Relaxed crystal structures

Y2Rh3Al (R-3m), relaxed in r2SCAN+rVV10:
{"group": "R-3m", "cell": {"a": 5.601, "c": 11.64}, "sites": [["Y", "6c", 0, 0, 0.3692], ["Rh", "9d", 0.5, 0, 0.5], ["Al", "3a", 0, 0, 0]]}

Mg2VRh5B2 (P4/mbm), relaxed in r2SCAN+rVV10:
{"group": "P4/mbm", "cell": {"a": 9.336, "c": 2.892}, "sites": [["Mg", "4g", 0.1764, 0.6764, 0], ["V", "2a", 0, 0, 0], ["Rh", "2c", 0, 0.5, 0.5], ["Rh", "8j", 0.071, 0.2145, 0.5], ["B", "4g", 0.376, 0.876, 0]]}

Hf4RhCu (Cmmm), relaxed in r2SCAN+rVV10:
{"group": "Cmmm", "cell": {"a": 4.541, "b": 10.664, "c": 4.545}, "sites": [["Hf", "4i", 0, 0.3453, 0], ["Hf", "4j", 0, 0.1557, 0.5], ["Rh", "2a", 0, 0, 0], ["Cu", "2c", 0.5, 0, 0.5]]}

MgRh2Ge (Fm-3m), relaxed in r2SCAN+rVV10:
{"group": "Fm-3m", "cell": {"a": 6.033}, "sites": [["Mg", "4a", 0, 0, 0], ["Rh", "8c", 0.25, 0.25, 0.25], ["Ge", "4b", 0.5, 0.5, 0.5]]}

Hf2Rh (Fd-3m), relaxed in r2SCAN+rVV10:
{"group": "Fd-3m", "origin": 2, "cell": {"a": 12.259}, "sites": [["Hf", "16d", 0.5, 0.5, 0.5], ["Hf", "48f", 0.3112, 0.125, 0.125], ["Rh", "32e", 0.2786, 0.2786, 0.2786]]}

Hf4RhCu (P4/mmm), relaxed in r2SCAN+rVV10:
{"group": "P4/mmm", "cell": {"a": 3.202, "c": 10.788}, "sites": [["Rh", "1a", 0, 0, 0], ["Cu", "1d", 0.5, 0.5, 0.5], ["Hf", "2h", 0.5, 0.5, 0.1534], ["Hf", "2g", 0, 0, 0.3424]]}
